Relaxed point defects in BeSiAsP (Cc)

Each is one defect in a periodic cell, named by the atoms that it adds and removes. Nearby atoms may have rearranged, and its site needn't be the most stable one. Unless it was free, the lattice is the bulk crystal's, which may come from another functional.

One Be vacancy (As12Be11P12Si12, charge -2), loosely relaxed in r2SCAN:
47
Lattice="-3.6728 -7.3898 5.2068 3.6728 -7.3898 -5.2068 7.4113 -3.6949 5.2037" pbc="T T T"
As 3.685 -8.191 -3.971
Be 1.877 -8.384 -2.617
Si 5.594 -8.304 -2.64
Si 1.986 -4.539 -2.63
As 5.529 -10.229 -1.297
P 1.944 -10.12 -1.304
As 1.839 -6.511 -1.331
Si 0.111 -10.223 0.047
Si 7.524 -10.221 -0.047
Be 3.688 -10.118 0
Si 3.788 -6.518 -0.021
Be 0.012 -6.398 -0.006
Si 0.105 -2.789 0.045
P 0.108 -12.062 1.283
P 7.521 -12.057 1.287
As 3.694 -11.966 1.304
P 3.811 -8.362 1.291
As 7.406 -8.272 1.287
As -0.01 -8.228 1.299
P 0.113 -4.667 1.289
As 3.69 -4.58 1.288
Be 5.546 -15.802 2.624
Be 1.828 -12.071 2.598
Si 5.668 -11.977 2.584
Be 5.57 -8.381 2.603
Be -1.839 -8.331 2.648
Si 1.956 -8.266 2.591
Be 1.855 -4.693 2.607
Si -1.711 -4.618 2.635
Si 5.635 -4.545 2.612
As 5.573 -13.916 3.905
P 1.963 -13.838 3.886
As 1.872 -10.219 3.903
P -1.742 -10.112 3.912
P 5.658 -10.134 3.898
As 5.573 -6.526 3.894
P 1.982 -6.437 3.909
As -1.919 -6.499 3.992
Be 3.716 -13.807 5.198
Si 3.82 -10.202 5.227
Be 0.016 -10.103 5.206
Si 0.094 -6.521 5.17
Be 3.739 -6.421 5.206
P 3.821 -12.06 6.506
P 0.135 -8.358 6.503
As 3.73 -8.252 6.524
P 2.018 -10.146 9.12

One Be vacancy (As12Be11P12Si12), loosely relaxed in r2SCAN:
47
Lattice="-3.6728 -7.3898 5.2068 3.6728 -7.3898 -5.2068 7.4113 -3.6949 5.2037" pbc="T T T"
As 3.669 -8.216 -3.902
Si 5.638 -8.272 -2.631
Si 1.96 -4.556 -2.625
As 5.521 -10.232 -1.304
P 1.962 -10.129 -1.313
As 1.835 -6.513 -1.305
Si 7.52 -10.209 -0.055
Si 0.106 -10.231 -0.013
Be 3.693 -10.117 -0.013
Si 3.796 -6.515 -0.009
Si 0.096 -2.783 -0.017
P 7.507 -12.058 1.285
P 0.148 -12.042 1.342
As 3.704 -11.962 1.306
P 3.813 -8.368 1.288
As 7.399 -8.268 1.296
As -0.025 -8.234 1.326
P 0.124 -4.649 1.293
As 3.685 -4.564 1.285
Be 5.567 -15.818 2.619
Be 1.873 -12.082 2.608
Si 5.665 -11.974 2.583
Be 9.241 -12.043 2.58
Be 5.562 -8.382 2.588
Si 1.962 -8.265 2.582
Be 1.862 -4.683 2.586
Si -1.721 -4.624 2.603
Si 5.63 -4.54 2.596
As 5.556 -13.929 3.904
P 1.984 -13.827 3.916
As 1.855 -10.209 3.904
P -1.722 -10.095 3.906
P 5.664 -10.124 3.898
As 5.556 -6.522 3.887
P 1.988 -6.428 3.905
P 5.729 -17.564 3.965
As -1.929 -6.48 4.041
Be 3.729 -13.802 5.214
Si 3.817 -10.207 5.203
Be 0.018 -10.103 5.197
Be 7.412 -10.095 5.177
Si 0.115 -6.516 5.166
Be 3.732 -6.414 5.195
P 3.823 -12.044 6.514
P 0.16 -8.361 6.51
As 3.721 -8.257 6.517
Be 5.554 -12.031 7.834

One Be vacancy (As12Be11P12Si12, charge -1, atomic moments summing to 0.6 μB), loosely relaxed in r2SCAN:
47
Lattice="-3.6728 -7.3898 5.2068 3.6728 -7.3898 -5.2068 7.4113 -3.6949 5.2037" pbc="T T T"
As 3.676 -8.213 -3.913
Si 5.632 -8.286 -2.627
Si 1.962 -4.555 -2.631
As 5.522 -10.231 -1.299
P 1.951 -10.124 -1.313
As 1.84 -6.51 -1.312
Si 7.523 -10.214 -0.05
Si 0.102 -10.227 0.004
Be 3.687 -10.116 -0.006
Si 3.797 -6.517 -0.009
Be 0.008 -6.401 -0.011
Si 0.095 -2.787 0.004
P 7.502 -12.059 1.28
P 0.135 -12.045 1.325
As 3.703 -11.967 1.296
P 3.805 -8.366 1.29
As 7.393 -8.268 1.289
As -0.012 -8.237 1.318
P 0.119 -4.655 1.293
As 3.686 -4.571 1.284
Be 5.556 -15.816 2.621
Be 1.864 -12.082 2.608
Be 9.246 -12.056 2.588
Si 5.662 -11.975 2.587
Be 5.559 -8.384 2.598
Be -1.847 -8.337 2.639
Si 1.962 -8.268 2.599
Be 1.86 -4.687 2.599
Si -1.721 -4.62 2.616
Si 5.632 -4.542 2.6
As 5.559 -13.926 3.896
P 1.977 -13.834 3.906
As 1.857 -10.22 3.903
P -1.735 -10.111 3.902
P 5.665 -10.129 3.899
As 5.562 -6.521 3.882
P 1.987 -6.43 3.907
As -1.918 -6.494 4.008
Be 3.725 -13.801 5.211
Si 3.818 -10.207 5.206
Be 0.011 -10.105 5.201
Si 0.107 -6.521 5.166
Be 3.738 -6.423 5.202
P 3.823 -12.048 6.509
P 0.15 -8.362 6.5
As 3.724 -8.262 6.516
P 2.035 -10.161 9.141

One Be vacancy (As12Be11P12Si12, charge +2), loosely relaxed in r2SCAN:
47
Lattice="-3.6728 -7.3898 5.2068 3.6728 -7.3898 -5.2068 7.4113 -3.6949 5.2037" pbc="T T T"
As 3.629 -8.311 -3.829
Si 5.698 -8.208 -2.643
Si 1.876 -4.621 -2.571
As 5.517 -10.188 -1.357
P 1.981 -10.156 -1.266
As 1.844 -6.56 -1.264
As 0.165 -13.808 -0.223
Si 0.099 -10.177 -0.03
Si 7.402 -10.211 0.04
Be 3.715 -10.021 0.02
Si 3.826 -6.473 0.003
Be -0.008 -6.405 0.019
Si 0.083 -2.861 0.006
As 3.686 -11.886 1.249
P 7.472 -12.07 1.311
P 0.088 -12.012 1.342
P 3.833 -8.307 1.304
As 7.363 -8.252 1.309
As 0.018 -8.245 1.329
P 0.175 -4.685 1.342
As 3.736 -4.499 1.283
Be 5.539 -15.691 2.51
Be 1.904 -12.059 2.599
Be 9.174 -12.083 2.633
Si 5.621 -11.965 2.595
Be 5.544 -8.385 2.632
Si 2.003 -8.25 2.615
Be 1.948 -4.669 2.591
Si 5.657 -4.62 2.608
Si -1.526 -4.756 2.838
P 5.507 -17.484 3.847
As 5.542 -13.917 3.892
P 1.988 -13.784 3.889
P -1.71 -10.151 3.947
As 1.88 -10.202 3.901
P 5.668 -10.129 3.908
As 5.543 -6.548 3.937
P 2.039 -6.407 3.905
Si 0.041 -6.298 4.931
Be 3.72 -13.816 5.204
Si 3.843 -10.206 5.225
Be 0.062 -10.044 5.2
Be 3.751 -6.453 5.295
P 0.081 -8.201 6.325
P 3.82 -12.061 6.517
As 3.861 -8.358 6.662
Be 5.575 -12.393 7.626

One Be vacancy (As12Be11P12Si12, charge +1, atomic moments summing to 0.5 μB), relaxed in r2SCAN:
47
Lattice="-3.6728 -7.3898 5.2068 3.6728 -7.3898 -5.2068 7.4113 -3.6949 5.2037" pbc="T T T"
As 3.674 -8.318 -3.84
Si 5.711 -8.252 -2.609
Si 1.91 -4.601 -2.585
As 5.522 -10.209 -1.323
P 1.979 -10.134 -1.309
As 1.848 -6.54 -1.278
As 0.308 -13.788 -0.245
Si 7.442 -10.205 0.031
Si 0.126 -10.148 -0.041
Be 3.695 -10.077 0.022
Si 3.821 -6.497 0.013
Be -0.005 -6.376 0.018
Si 0.094 -2.861 -0.007
P 7.485 -12.058 1.304
P 0.138 -11.984 1.328
As 3.695 -11.947 1.258
P 3.816 -8.342 1.306
As 0.023 -8.225 1.321
As 7.384 -8.242 1.304
P 0.112 -4.662 1.339
As 3.706 -4.535 1.303
Be 5.563 -15.717 2.55
Be 1.92 -12.062 2.61
Be 9.198 -12.061 2.619
Si 5.627 -11.952 2.591
Be 5.549 -8.377 2.622
Si 1.988 -8.244 2.635
Be 1.88 -4.687 2.606
Si 5.653 -4.605 2.607
Si -1.683 -4.737 2.755
P 5.565 -17.486 3.856
As 5.56 -13.905 3.896
P 1.987 -13.8 3.9
As 1.867 -10.216 3.901
P -1.692 -10.126 3.934
P 5.671 -10.115 3.908
As 5.546 -6.535 3.924
P 1.963 -6.409 3.925
Si -0.033 -6.452 5.034
Be 3.733 -13.796 5.205
Si 3.83 -10.173 5.21
Be 0.062 -10.076 5.233
Be 3.708 -6.419 5.236
P 0.141 -8.291 6.44
P 3.822 -12.027 6.514
As 3.78 -8.267 6.556
Be 5.585 -12.349 7.628
